Relaxed structures from a DFT study of interstitial C inside the layer in free-standing monolayer 1T-HfS2

They can include metastable forms and reference structures, such as a clean host or a free molecule. Learned potentials proposed many of the starting structures, and made any amorphous part.

A slab (CHf64S128, charge -1, net moment 1 μB), relaxed in r2SCAN+rVV10:
193
Lattice="29.0665 0 0 -14.5333 25.1724 0 0 0 19" pbc="T T F"
S 27.243 1.119 7.843
S 12.716 19.996 7.947
S 10.562 22.987 7.915
S 14.868 22.985 7.909
S 10.874 16.79 8.041
S 14.558 16.79 8.039
S 1.903 1.056 8.088
S 23.531 1.053 8.091
S 0 4.184 8.115
S 21.765 4.193 8.148
S 25.436 4.18 8.113
S -1.815 7.341 8.133
S 1.834 7.343 8.146
S 23.6 7.34 8.141
S 10.897 10.484 8.134
S 14.536 10.484 8.133
S 9.066 13.639 8.118
S 12.716 13.63 8.078
S 16.367 13.638 8.115
S 18.21 16.778 8.147
S 8.983 19.906 8.089
S 16.449 19.905 8.085
S 5.509 1.045 8.192
S 9.108 1.041 8.243
S 16.324 1.04 8.243
S 19.924 1.044 8.192
S 3.669 4.196 8.151
S 7.29 4.19 8.197
S 10.907 4.187 8.217
S 14.525 4.186 8.217
S 18.143 4.189 8.195
S 5.462 7.34 8.171
S 9.09 7.337 8.176
S 12.716 7.334 8.176
S 16.344 7.336 8.174
S 19.971 7.339 8.167
S -3.635 10.491 8.175
S 0.003 10.492 8.177
S 3.633 10.489 8.176
S 7.263 10.489 8.159
S 18.17 10.488 8.155
S 21.801 10.488 8.171
S -5.441 13.638 8.207
S -1.816 13.639 8.219
S 1.808 13.639 8.211
S 5.432 13.636 8.177
S 20.002 13.635 8.172
S -7.24 16.783 8.22
S 3.607 16.784 8.225
S 7.223 16.779 8.151
S -9.029 19.925 8.205
S 5.395 19.924 8.211
S -10.791 23.074 8.164
S -7.217 23.069 8.241
S 3.583 23.068 8.245
S 7.154 23.071 8.17
S 12.716 1.039 8.257
S -3.625 16.783 8.253
S -0.008 16.783 8.255
S -5.426 19.924 8.262
S -1.816 19.924 8.28
S 1.793 19.924 8.267
S -3.619 23.068 8.276
S -0.014 23.067 8.278
C 12.72 24.683 8.531
Hf 12.716 22.393 9.114
Hf 10.925 18.986 9.42
Hf 14.509 18.986 9.419
Hf 1.832 3.117 9.543
Hf 23.602 3.113 9.542
Hf 0.018 6.28 9.546
Hf 25.416 6.279 9.542
Hf 10.905 12.62 9.538
Hf 14.529 12.62 9.537
Hf 9.1 15.775 9.537
Hf 12.717 15.795 9.456
Hf 16.334 15.775 9.533
Hf -14.479 25.122 9.469
Hf 10.85 25.12 9.473
Hf 5.46 3.135 9.62
Hf 19.974 3.134 9.618
Hf -1.817 3.156 9.591
Hf 3.643 6.281 9.599
Hf 7.273 6.296 9.618
Hf 10.902 6.303 9.628
Hf 14.531 6.303 9.627
Hf 18.161 6.295 9.616
Hf 21.791 6.279 9.595
Hf -1.816 9.422 9.596
Hf 1.822 9.434 9.607
Hf 5.457 9.443 9.607
Hf 19.977 9.441 9.603
Hf 23.612 9.433 9.602
Hf 9.089 9.456 9.591
Hf 12.717 9.461 9.579
Hf 16.345 9.456 9.588
Hf -3.634 12.575 9.639
Hf 0 12.576 9.642
Hf 3.64 12.586 9.628
Hf 7.276 12.605 9.587
Hf 18.157 12.604 9.583
Hf 21.794 12.585 9.623
Hf 5.458 15.739 9.629
Hf 19.975 15.738 9.624
Hf 7.274 18.884 9.605
Hf 18.159 18.884 9.601
Hf -12.705 22.015 9.576
Hf 9.069 22.015 9.583
Hf -10.875 25.148 9.587
Hf 7.243 25.147 9.59
Hf 9.089 3.147 9.66
Hf 16.345 3.147 9.659
Hf 12.716 3.15 9.672
Hf -5.452 15.724 9.671
Hf -1.817 15.724 9.686
Hf 1.818 15.725 9.675
Hf -7.266 18.871 9.677
Hf -3.633 18.871 9.711
Hf -0.002 18.872 9.714
Hf 3.632 18.872 9.685
Hf -9.073 22.012 9.651
Hf -5.446 22.017 9.708
Hf -1.817 22.019 9.725
Hf 1.811 22.018 9.709
Hf 5.438 22.012 9.659
Hf -7.255 25.162 9.673
Hf -3.63 25.169 9.703
Hf -0.004 25.169 9.704
Hf 3.622 25.162 9.675
S 11.009 21.068 10.797
S 14.427 21.067 10.796
S -0.008 2.043 10.932
S 25.442 2.042 10.935
S 10.929 14.724 10.946
S 14.506 14.724 10.945
S 12.717 17.892 10.864
S 3.622 2.097 11.023
S 21.811 2.097 11.024
S -1.817 5.217 10.988
S 1.808 5.222 10.999
S 5.449 5.248 11.05
S 19.985 5.248 11.047
S 23.626 5.221 10.995
S -3.632 8.353 11.016
S -0.002 8.355 11.02
S 3.636 8.381 11.038
S 7.277 8.404 11.042
S 10.906 8.419 11.036
S 14.528 8.419 11.035
S 18.158 8.403 11.039
S 21.797 8.379 11.033
S 5.468 11.536 11.043
S 19.965 11.535 11.039
S 9.105 11.561 11.008
S 12.717 11.572 10.987
S 16.329 11.561 11.005
S 7.304 14.694 11.019
S 18.13 14.693 11.015
S 9.149 17.863 10.956
S 16.286 17.863 10.952
S -10.882 20.947 11.049
S 12.718 24.046 11.037
S -12.704 24.097 10.99
S 9.067 24.099 10.995
S 7.263 2.111 11.091
S 10.9 2.115 11.118
S 14.533 2.116 11.118
S 18.17 2.112 11.09
S 9.085 5.265 11.073
S 12.717 5.27 11.08
S 16.349 5.265 11.072
S -5.455 11.51 11.058
S -1.818 11.501 11.062
S 1.821 11.511 11.062
S -7.28 14.661 11.076
S -3.637 14.652 11.103
S 0.002 14.652 11.105
S 3.646 14.662 11.081
S -9.095 17.808 11.072
S -5.454 17.806 11.126
S -1.818 17.804 11.143
S 1.818 17.806 11.13
S 5.462 17.808 11.078
S 7.249 20.947 11.056
S -7.26 20.963 11.121
S 3.624 20.963 11.127
S -9.083 24.126 11.085
S -5.448 24.127 11.137
S 1.813 24.128 11.138
S 5.447 24.128 11.088
S -3.631 20.963 11.155
S -0.005 20.964 11.157
S -1.818 24.128 11.152

A slab (CHf36S72, charge -2), relaxed in rev-vdW-DF2:
109
Lattice="21.7761 0 0 -10.888 18.8586 0 0 0 19" pbc="T T F"
S 19.243 1.463 7.521
S 16.151 1.063 8.251
S 0.095 4.195 8.283
S 18.042 4.34 8.25
S 7.302 16.679 8.284
S 12.652 1.042 8.426
S 3.659 4.168 8.423
S 10.856 4.195 8.439
S 14.438 4.237 8.354
S 1.826 7.343 8.382
S 5.46 7.329 8.408
S 9.074 7.334 8.438
S -1.819 7.361 8.39
S 12.683 7.359 8.439
S 16.311 7.381 8.426
S -0.011 10.491 8.434
S 3.628 10.478 8.402
S 7.271 10.466 8.408
S 1.797 13.623 8.434
S 5.442 13.606 8.382
S 9.108 13.606 8.423
S 3.603 16.753 8.391
S 1.858 1 8.491
S 5.445 1.017 8.516
S 9.053 1.035 8.489
S 7.258 4.176 8.456
S -3.637 10.501 8.474
S 10.901 10.485 8.456
S 14.518 10.501 8.489
S -5.441 13.638 8.533
S -1.831 13.63 8.499
S 12.73 13.635 8.516
S 10.951 16.748 8.49
S -7.245 16.755 8.549
S -3.643 16.751 8.533
S -0.025 16.758 8.474
C 20.3 0.853 8.731
Hf 18.31 0.07 9.474
Hf 19.981 2.968 9.474
Hf 16.353 3.13 9.686
Hf -0.03 6.234 9.81
Hf 3.612 6.266 9.835
Hf 5.442 9.43 9.848
Hf 7.267 12.597 9.835
Hf 5.474 15.768 9.811
Hf 10.905 0.005 9.917
Hf 14.579 0.002 9.855
Hf 1.786 3.098 9.862
Hf 5.43 3.128 9.909
Hf 9.073 3.135 9.912
Hf 12.715 3.133 9.85
Hf 18.176 6.23 9.854
Hf 7.253 6.282 9.882
Hf 10.893 6.283 9.891
Hf 14.533 6.281 9.85
Hf -1.817 9.411 9.888
Hf 1.812 9.411 9.852
Hf 9.075 9.437 9.882
Hf 12.71 9.433 9.912
Hf 16.337 9.412 9.917
Hf 0.005 12.57 9.908
Hf 3.643 12.584 9.852
Hf 10.894 12.591 9.909
Hf 1.829 15.727 9.889
Hf 9.099 15.762 9.862
Hf 7.241 -0.001 9.97
Hf 21.659 0.068 10.014
Hf -7.266 12.588 9.971
Hf -3.635 12.568 9.966
Hf -5.457 15.723 10.023
Hf -1.814 15.723 9.966
Hf -9.1 15.772 10.001
Hf -7.322 18.853 10.002
S 18.163 2.086 11.041
S -1.802 5.116 11.172
S 5.556 17.861 11.173
S 14.56 2.121 11.255
S -0.053 2.22 11.307
S 12.71 5.234 11.317
S 16.332 5.189 11.255
S 1.803 5.253 11.277
S 5.43 5.259 11.328
S 9.068 5.251 11.346
S 0.01 8.34 11.291
S -3.618 8.354 11.33
S 3.631 8.377 11.295
S 7.246 8.389 11.321
S 10.875 8.38 11.346
S 1.84 11.51 11.316
S 5.449 11.526 11.296
S 9.048 11.527 11.328
S 3.671 14.68 11.292
S 7.24 14.67 11.277
S 1.844 17.815 11.33
S 8.939 17.795 11.307
S 3.612 2.137 11.382
S 7.26 2.119 11.387
S 10.906 2.111 11.352
S 14.513 8.359 11.352
S -5.437 11.503 11.399
S -1.788 11.498 11.367
S 12.682 11.512 11.387
S -7.255 14.645 11.445
S -3.604 14.653 11.431
S 0.036 14.658 11.367
S 10.843 14.661 11.382
S -5.422 17.819 11.444
S -1.792 17.816 11.399
S -9.033 17.788 11.479

A slab (CHf64S128, charge -2), relaxed in r2SCAN+rVV10:
193
Lattice="29.0665 0 0 -14.5333 25.1724 0 0 0 19" pbc="T T F"
S 26.535 1.462 7.527
S 23.436 1.068 8.253
S 0.099 4.195 8.289
S 25.326 4.342 8.253
S 10.95 22.989 8.289
S 19.925 1.051 8.428
S 3.674 4.172 8.445
S 21.713 4.245 8.365
S 5.472 7.339 8.438
S -1.821 7.371 8.389
S 1.835 7.351 8.395
S 23.585 7.391 8.428
S -0.007 10.506 8.444
S 3.637 10.496 8.434
S 7.274 10.487 8.445
S 5.447 13.637 8.448
S 9.088 13.629 8.445
S 7.262 16.775 8.434
S 10.914 16.764 8.437
S 5.432 19.925 8.444
S 9.085 19.908 8.394
S 12.757 19.904 8.445
S 7.239 23.064 8.388
S 1.87 1.001 8.507
S 5.465 1.016 8.549
S 12.705 1.038 8.538
S 16.321 1.047 8.5
S 7.282 4.175 8.497
S 10.899 4.182 8.513
S 14.517 4.192 8.504
S 18.125 4.208 8.463
S 9.092 7.333 8.473
S 12.715 7.338 8.49
S 16.335 7.351 8.489
S 19.952 7.372 8.463
S -3.645 10.513 8.474
S 10.907 10.485 8.466
S 14.536 10.492 8.49
S 18.161 10.504 8.504
S 21.787 10.515 8.5
S -1.828 13.65 8.506
S 1.808 13.645 8.471
S 12.729 13.632 8.473
S 16.361 13.642 8.513
S -5.455 13.652 8.533
S 19.987 13.65 8.538
S -0.013 16.789 8.516
S 3.621 16.784 8.471
S 14.558 16.779 8.497
S 1.798 19.931 8.506
S 16.386 19.932 8.549
S -0.018 23.07 8.533
S 3.606 23.073 8.473
S 14.601 23.053 8.507
S 9.086 1.03 8.552
S -7.262 16.793 8.57
S -3.641 16.791 8.555
S 18.184 16.789 8.552
S -9.068 19.935 8.589
S -5.452 19.929 8.587
S -1.829 19.93 8.555
S -10.876 23.061 8.579
S -7.264 23.058 8.589
S -3.641 23.065 8.57
C 27.588 0.854 8.736
Hf 25.604 0.078 9.461
Hf 27.268 2.959 9.462
Hf 23.638 3.134 9.676
Hf 21.864 0.006 9.836
Hf -0.035 6.231 9.799
Hf 25.46 6.234 9.836
Hf 3.61 6.266 9.844
Hf 10.912 18.913 9.844
Hf 9.12 22.087 9.799
Hf 18.195 0.007 9.908
Hf 1.784 3.099 9.864
Hf 5.429 3.13 9.93
Hf 16.358 3.144 9.928
Hf 20 3.138 9.853
Hf 7.252 6.283 9.905
Hf 10.894 6.289 9.929
Hf 14.535 6.291 9.932
Hf 18.176 6.287 9.911
Hf 21.816 6.283 9.853
Hf -1.82 9.41 9.876
Hf 1.807 9.408 9.855
Hf 5.439 9.427 9.87
Hf 9.077 9.437 9.894
Hf 12.715 9.441 9.917
Hf 16.352 9.439 9.932
Hf 19.99 9.434 9.928
Hf 23.624 9.412 9.908
Hf -3.635 12.572 9.949
Hf -0.001 12.57 9.912
Hf 3.631 12.577 9.888
Hf 7.265 12.587 9.879
Hf 10.899 12.593 9.894
Hf 14.533 12.593 9.929
Hf 1.821 15.73 9.926
Hf 5.457 15.74 9.887
Hf 9.089 15.748 9.871
Hf 12.718 15.751 9.905
Hf 3.647 18.888 9.912
Hf 7.289 18.904 9.854
Hf 14.537 18.906 9.93
Hf 1.828 22.034 9.949
Hf 5.473 22.044 9.875
Hf 12.742 22.078 9.864
Hf 7.239 -0.002 10.006
Hf 10.892 0 9.996
Hf 14.541 0.001 9.966
Hf 28.945 0.07 10.004
Hf 9.072 3.139 9.96
Hf 12.716 3.144 9.957
Hf -7.264 12.579 9.966
Hf 18.169 12.589 9.957
Hf -9.087 15.739 9.996
Hf -5.452 15.73 9.998
Hf -1.815 15.726 9.967
Hf 16.351 15.746 9.96
Hf -10.912 18.904 10.006
Hf -7.274 18.883 10.029
Hf -3.634 18.88 10.009
Hf 0.006 18.881 9.967
Hf -9.1 22.035 10.049
Hf -5.457 22.03 10.029
Hf -1.815 22.029 9.998
Hf -12.745 22.085 10.012
Hf -10.965 25.167 10.012
S 25.446 2.09 11.021
S -1.81 5.13 11.146
S 9.185 24.175 11.146
S 21.841 2.12 11.235
S 23.618 5.197 11.235
S 18.185 2.107 11.34
S -0.053 2.22 11.289
S 19.994 5.238 11.313
S 1.798 5.26 11.265
S 5.432 5.266 11.333
S 0.002 8.347 11.273
S -3.625 8.366 11.306
S 3.628 8.383 11.295
S 7.257 8.399 11.327
S 21.801 8.37 11.34
S -1.802 11.51 11.347
S 1.827 11.514 11.32
S 5.453 11.531 11.316
S 9.077 11.541 11.327
S 3.65 14.674 11.335
S 7.274 14.685 11.315
S 10.888 14.688 11.327
S 5.475 17.834 11.32
S 9.087 17.839 11.295
S 12.689 17.835 11.333
S 3.665 20.978 11.347
S 7.305 20.997 11.273
S 10.877 20.986 11.264
S 5.476 24.129 11.306
S 12.584 24.108 11.289
S 3.614 2.139 11.38
S 7.262 2.122 11.408
S 10.902 2.113 11.411
S 14.541 2.108 11.391
S 16.352 5.25 11.363
S 9.074 5.263 11.369
S 12.713 5.257 11.378
S 10.89 8.402 11.351
S 14.524 8.396 11.366
S 18.163 8.386 11.363
S -5.444 11.521 11.378
S 12.702 11.541 11.351
S 16.337 11.534 11.378
S 19.978 11.526 11.391
S -7.265 14.67 11.424
S -3.619 14.666 11.408
S 0.019 14.666 11.371
S 14.513 14.682 11.369
S 18.154 14.674 11.411
S -9.085 17.815 11.448
S -5.437 17.818 11.449
S -1.796 17.818 11.417
S 1.842 17.823 11.37
S 16.326 17.822 11.408
S -3.616 20.973 11.449
S 0.023 20.973 11.407
S 14.487 20.973 11.38
S -5.438 24.132 11.448
S -1.804 24.129 11.424
S 1.834 24.127 11.378
S -10.9 20.958 11.458
S -7.254 20.969 11.473
S -12.679 24.102 11.47
S -9.066 24.133 11.458
